Relaxed structures: Sc3AuO6

Films of Sc3AuO6 with (100) faces were cut to different thicknesses. Each has the bulk's composition, and bare surfaces. Indices refer to the conventional cell of the ordered crystal (P-1). The in-plane lattice was held at the bulk's, and all atoms relaxed.

The (100) surface of Sc3AuO6 (P-1), 6.4 Å film, relaxed in HSE06:
20
Lattice="6.7791 0.0019 0 -0.1483 5.2675 0 0 0 19.1948" pbc="T T F"
O 3.105 1.222 6.661
Sc 1.686 2.41 7.055
O 6.607 3.364 7.343
O 5.902 0.786 7.717
Sc 4.029 0.143 8.02
Au 0.602 5.039 7.991
O 2.341 3.979 8.141
O 1.34 1.548 8.803
Sc 5.975 2.354 9.136
O 4.601 3.848 9.536
O 4.111 1.299 9.659
Sc 2.737 2.793 10.059
O 0.592 3.598 10.391
O 6.371 1.168 11.054
Au 1.331 0.106 11.204
Sc 4.682 5.004 11.175
O 2.809 4.362 11.478
O 2.105 1.783 11.852
Sc 0.247 2.736 12.14
O 5.606 3.926 12.534

The (100) surface of Sc3AuO6 (P-1), 6.4 Å film, relaxed in PBEsol:
20
Lattice="6.7442 0 0 -0.149 5.2609 0 0 0 19.1948" pbc="T T F"
O 3.081 1.206 6.671
Sc 1.653 2.393 7.066
O 6.541 3.351 7.347
O 5.87 0.807 7.687
Sc 4.009 0.139 8.022
Au 0.595 5.03 7.999
O 2.333 3.953 8.152
O 1.325 1.552 8.826
Sc 5.936 2.348 9.143
O 4.573 3.846 9.54
O 4.092 1.293 9.655
Sc 2.729 2.791 10.052
O 0.596 3.586 10.369
O 6.332 1.186 11.043
Au 1.326 0.109 11.196
Sc 4.657 5 11.173
O 2.795 4.332 11.508
O 2.124 1.788 11.848
Sc 0.268 2.746 12.129
O 5.584 3.932 12.524

The (100) surface of Sc3AuO6 (P-1), 6.4 Å film, relaxed in r2SCAN:
20
Lattice="6.7841 0.0032 0 -0.1474 5.2855 0 0 0 19.1948" pbc="T T F"
O 3.108 1.221 6.664
Sc 1.674 2.408 7.054
O 6.593 3.373 7.343
O 5.906 0.806 7.695
Sc 4.036 0.137 8.016
Au 0.602 5.056 7.994
O 2.35 3.978 8.144
O 1.338 1.56 8.817
Sc 5.974 2.363 9.141
O 4.607 3.867 9.539
O 4.112 1.3 9.656
Sc 2.745 2.804 10.053
O 0.597 3.604 10.378
O 6.369 1.189 11.051
Au 1.333 0.108 11.201
Sc 4.683 5.03 11.179
O 2.813 4.361 11.5
O 2.126 1.793 11.852
Sc 0.261 2.756 12.141
O 5.611 3.946 12.531

The (100) surface of Sc3AuO6 (P-1), 6.4 Å film, relaxed in r2SCAN+D3(BJ):
20
Lattice="6.7564 0.0024 0 -0.1473 5.2722 0 0 0 19.1948" pbc="T T F"
O 3.091 1.209 6.659
Sc 1.659 2.395 7.052
O 6.554 3.364 7.342
O 5.882 0.809 7.685
Sc 4.021 0.13 8.013
Au 0.597 5.041 7.996
O 2.34 3.959 8.145
O 1.333 1.554 8.82
Sc 5.948 2.356 9.144
O 4.588 3.859 9.543
O 4.095 1.294 9.652
Sc 2.734 2.797 10.05
O 0.593 3.596 10.375
O 6.342 1.193 11.05
Au 1.329 0.11 11.199
Sc 4.662 5.023 11.182
O 2.801 4.344 11.51
O 2.128 1.789 11.853
Sc 0.267 2.755 12.143
O 5.592 3.944 12.536

The (100) surface of Sc3AuO6 (P-1), 9.6 Å film, relaxed in HSE06:
30
Lattice="6.7791 0.0019 0 -0.1483 5.2675 0 0 0 22.3809" pbc="T T F"
O 3.134 1.215 6.658
Sc 1.711 2.41 7.013
O 6.624 3.374 7.35
O 5.922 0.806 7.716
Sc 4.069 0.123 8.028
Au 0.613 5.049 7.993
O 2.338 3.979 8.14
O 1.392 1.555 8.754
Sc 6.016 2.397 9.151
O 4.581 3.861 9.518
O 4.115 1.291 9.684
Sc 2.707 2.751 9.991
O 0.499 3.446 10.583
O 6.52 0.956 10.827
Au 1.239 5.186 11.19
Sc 4.628 5.187 11.19
O 2.885 4.151 11.553
O 2.127 1.66 11.798
Sc 6.698 2.356 12.39
O 5.29 3.816 12.696
O 4.824 1.246 12.863
Sc 3.389 2.71 13.23
O 1.234 3.55 13.627
O 0.288 1.126 14.241
Au 2.013 0.056 14.388
Sc 5.336 4.984 14.353
O 3.483 4.301 14.665
O 2.782 1.733 15.031
Sc 0.915 2.695 15.368
O 6.271 3.892 15.723

The (100) surface of Sc3AuO6 (P-1), 9.6 Å film, relaxed in PBEsol:
30
Lattice="6.7442 0 0 -0.149 5.2609 0 0 0 22.3809" pbc="T T F"
O 3.107 1.197 6.671
Sc 1.676 2.39 7.027
O 6.554 3.355 7.358
O 5.882 0.819 7.699
Sc 4.038 0.123 8.04
Au 0.6 5.034 8.008
O 2.325 3.95 8.152
O 1.376 1.554 8.777
Sc 5.973 2.391 9.159
O 4.546 3.858 9.529
O 4.092 1.29 9.691
Sc 2.692 2.756 9.994
O 0.496 3.427 10.581
O 6.48 0.962 10.805
Au 1.231 5.179 11.19
Sc 4.603 5.179 11.19
O 2.875 4.136 11.576
O 2.115 1.671 11.8
Sc 6.663 2.342 12.386
O 5.264 3.808 12.69
O 4.809 1.24 12.852
Sc 3.382 2.707 13.222
O 1.235 3.544 13.604
O 0.286 1.147 14.229
Sc 5.317 4.975 14.34
Au 2.011 0.064 14.373
O 3.474 4.279 14.682
O 2.801 1.743 15.023
Sc 0.935 2.708 15.354
O 6.248 3.901 15.71

The (100) surface of Sc3AuO6 (P-1), 9.6 Å film, relaxed in r2SCAN:
30
Lattice="6.7841 0.0032 0 -0.1474 5.2855 0 0 0 22.3809" pbc="T T F"
O 3.133 1.213 6.66
Sc 1.697 2.408 7.01
O 6.606 3.379 7.347
O 5.916 0.82 7.697
Sc 4.066 0.119 8.027
Au 0.606 5.061 7.996
O 2.34 3.978 8.142
O 1.386 1.564 8.762
Sc 6.011 2.404 9.15
O 4.584 3.875 9.521
O 4.11 1.293 9.686
Sc 2.706 2.764 9.992
O 0.503 3.448 10.576
O 6.518 0.966 10.811
Au 1.241 5.204 11.19
Sc 4.633 5.206 11.19
O 2.895 4.161 11.569
O 2.126 1.675 11.805
Sc 6.707 2.362 12.389
O 5.303 3.833 12.695
O 4.829 1.251 12.86
Sc 3.402 2.722 13.231
O 1.243 3.559 13.619
O 0.289 1.145 14.239
Au 2.022 0.062 14.385
Sc 5.347 5.007 14.354
O 3.496 4.306 14.684
O 2.807 1.747 15.034
Sc 0.932 2.715 15.371
O 6.28 3.913 15.721

The (100) surface of Sc3AuO6 (P-1), 9.6 Å film, relaxed in r2SCAN+D3(BJ):
30
Lattice="6.7564 0.0024 0 -0.1473 5.2722 0 0 0 22.3809" pbc="T T F"
O 3.113 1.199 6.658
Sc 1.68 2.394 7.014
O 6.564 3.366 7.349
O 5.888 0.819 7.693
Sc 4.044 0.112 8.031
Au 0.597 5.043 8.003
O 2.327 3.958 8.149
O 1.378 1.555 8.768
Sc 5.981 2.393 9.155
O 4.562 3.865 9.526
O 4.091 1.288 9.687
Sc 2.691 2.757 9.995
O 0.5 3.438 10.574
O 6.49 0.964 10.806
Au 1.235 5.191 11.19
Sc 4.613 5.192 11.19
O 2.883 4.148 11.575
O 2.117 1.671 11.807
Sc 6.683 2.355 12.386
O 5.283 3.825 12.694
O 4.812 1.248 12.855
Sc 3.393 2.719 13.226
O 1.239 3.555 13.613
O 0.291 1.152 14.232
Au 2.021 0.067 14.378
Sc 5.33 5 14.35
O 3.486 4.293 14.688
O 2.81 1.746 15.032
Sc 0.938 2.716 15.367
O 6.261 3.913 15.723

The (100) surface of Sc3AuO6 (P-1), 12.7 Å film, relaxed in HSE06:
40
Lattice="6.7791 0.0019 0 -0.1483 5.2675 0 0 0 25.567" pbc="T T F"
O 3.136 1.214 6.651
Sc 1.708 2.405 7.004
O 6.624 3.369 7.351
O 5.928 0.8 7.709
Sc 4.073 0.123 8.021
Au 0.618 5.043 7.988
O 2.344 3.974 8.126
O 1.397 1.552 8.748
Sc 6.019 2.38 9.157
O 4.581 3.854 9.518
O 4.128 1.286 9.672
Sc 2.724 2.75 9.968
O 0.498 3.455 10.586
O 6.522 0.967 10.829
Sc 4.664 5.144 11.192
Au 1.242 5.194 11.183
O 2.877 4.151 11.571
O 2.156 1.667 11.744
Sc -0.038 2.397 12.394
O 5.288 3.823 12.685
O 4.811 1.243 12.882
Sc 3.358 2.667 13.173
O 1.164 3.398 13.823
O 0.442 0.913 13.996
Au 1.929 5.138 14.384
Sc 5.286 5.19 14.375
O 3.577 4.099 14.738
O 2.821 1.609 14.981
Sc 0.596 2.314 15.599
O 5.97 3.78 15.895
O 5.518 1.212 16.049
Sc 4.08 2.687 16.41
O 1.922 3.512 16.819
O 0.976 1.09 17.441
Sc 6.026 4.943 17.546
Au 2.701 0.021 17.579
O 4.171 4.266 17.858
O 3.474 1.698 18.216
Sc 1.612 2.66 18.563
O 0.183 3.851 18.916

The (100) surface of Sc3AuO6 (P-1), 12.7 Å film, relaxed in PBEsol:
40
Lattice="6.7442 0 0 -0.149 5.2609 0 0 0 25.567" pbc="T T F"
O 3.101 1.199 6.671
Sc 1.664 2.387 7.023
O 6.545 3.352 7.364
O 5.878 0.816 7.697
Sc 4.032 0.125 8.04
Au 0.596 5.03 8.007
O 2.321 3.948 8.143
O 1.371 1.553 8.777
Sc 5.967 2.375 9.168
O 4.538 3.854 9.534
O 4.096 1.287 9.686
Sc 2.7 2.756 9.977
O 0.488 3.436 10.586
O 6.474 0.973 10.814
Sc 4.634 5.133 11.2
Au 1.226 5.186 11.188
O 2.859 4.137 11.6
O 2.137 1.676 11.75
Sc -0.042 2.388 12.392
O 5.255 3.817 12.687
O 4.79 1.241 12.88
Sc 3.343 2.669 13.175
O 1.164 3.381 13.817
O 0.442 0.92 13.967
Au 1.926 5.132 14.379
Sc 5.262 5.185 14.367
O 3.571 4.084 14.753
O 2.813 1.621 14.981
Sc 0.601 2.301 15.59
O 5.949 3.771 15.881
O 5.507 1.203 16.033
Sc 4.078 2.682 16.399
O 1.93 3.504 16.79
O 0.98 1.109 17.424
Sc 6.013 4.932 17.527
Au 2.705 0.027 17.56
O 4.167 4.241 17.87
O 3.5 1.705 18.203
Sc 1.637 2.671 18.544
O 0.2 3.859 18.896

The (100) surface of Sc3AuO6 (P-1), 12.7 Å film, relaxed in r2SCAN:
40
Lattice="6.7841 0.0032 0 -0.1474 5.2855 0 0 0 25.567" pbc="T T F"
O 3.129 1.213 6.653
Sc 1.687 2.402 7.001
O 6.599 3.374 7.348
O 5.916 0.815 7.69
Sc 4.063 0.119 8.02
Au 0.605 5.056 7.99
O 2.339 3.973 8.127
O 1.384 1.561 8.756
Sc 6.008 2.387 9.154
O 4.577 3.869 9.521
O 4.117 1.289 9.675
Sc 2.717 2.763 9.969
O 0.498 3.456 10.575
O 6.513 0.975 10.814
Au 1.238 5.21 11.182
Sc 4.662 5.161 11.194
O 2.881 4.16 11.588
O 2.149 1.68 11.749
Sc -0.037 2.402 12.388
O 5.297 3.838 12.684
O 4.81 1.248 12.883
Sc 3.36 2.68 13.179
O 1.174 3.403 13.818
O 0.442 0.923 13.979
Au 1.938 5.158 14.385
Sc 5.297 5.21 14.373
O 3.594 4.111 14.753
O 2.825 1.627 14.992
Sc 0.606 2.319 15.598
O 5.99 3.797 15.892
O 5.53 1.216 16.046
Sc 4.099 2.699 16.413
O 1.939 3.522 16.811
O 0.983 1.109 17.44
Sc 6.044 4.966 17.547
Au 2.718 0.027 17.577
O 4.191 4.271 17.877
O 3.508 1.712 18.219
Sc 1.635 2.68 18.566
O 0.194 3.87 18.914

The (100) surface of Sc3AuO6 (P-1), 12.7 Å film, relaxed in r2SCAN+D3(BJ):
40
Lattice="6.7564 0.0024 0 -0.1473 5.2722 0 0 0 25.567" pbc="T T F"
O 3.105 1.197 6.657
Sc 1.666 2.387 7.01
O 6.554 3.36 7.355
O 5.883 0.813 7.691
Sc 4.037 0.111 8.029
Au 0.591 5.036 8.002
O 2.322 3.952 8.139
O 1.372 1.551 8.768
Sc 5.973 2.376 9.164
O 4.551 3.858 9.532
O 4.093 1.282 9.682
Sc 2.697 2.755 9.978
O 0.493 3.444 10.577
O 6.482 0.971 10.813
Sc 4.636 5.149 11.199
Au 1.228 5.194 11.188
O 2.865 4.146 11.6
O 2.138 1.673 11.756
Sc -0.038 2.393 12.388
O 5.275 3.828 12.685
O 4.791 1.244 12.882
Sc 3.347 2.676 13.179
O 1.171 3.396 13.811
O 0.444 0.924 13.967
Au 1.933 5.147 14.379
Sc 5.281 5.195 14.368
O 3.583 4.101 14.754
O 2.816 1.626 14.99
Sc 0.612 2.314 15.589
O 5.972 3.79 15.885
O 5.514 1.214 16.035
Sc 4.092 2.696 16.403
O 1.937 3.519 16.799
O 0.987 1.117 17.428
Sc 6.028 4.961 17.538
Au 2.718 0.033 17.565
O 4.182 4.259 17.876
O 3.511 1.712 18.212
Sc 1.642 2.683 18.557
O 0.204 3.872 18.91
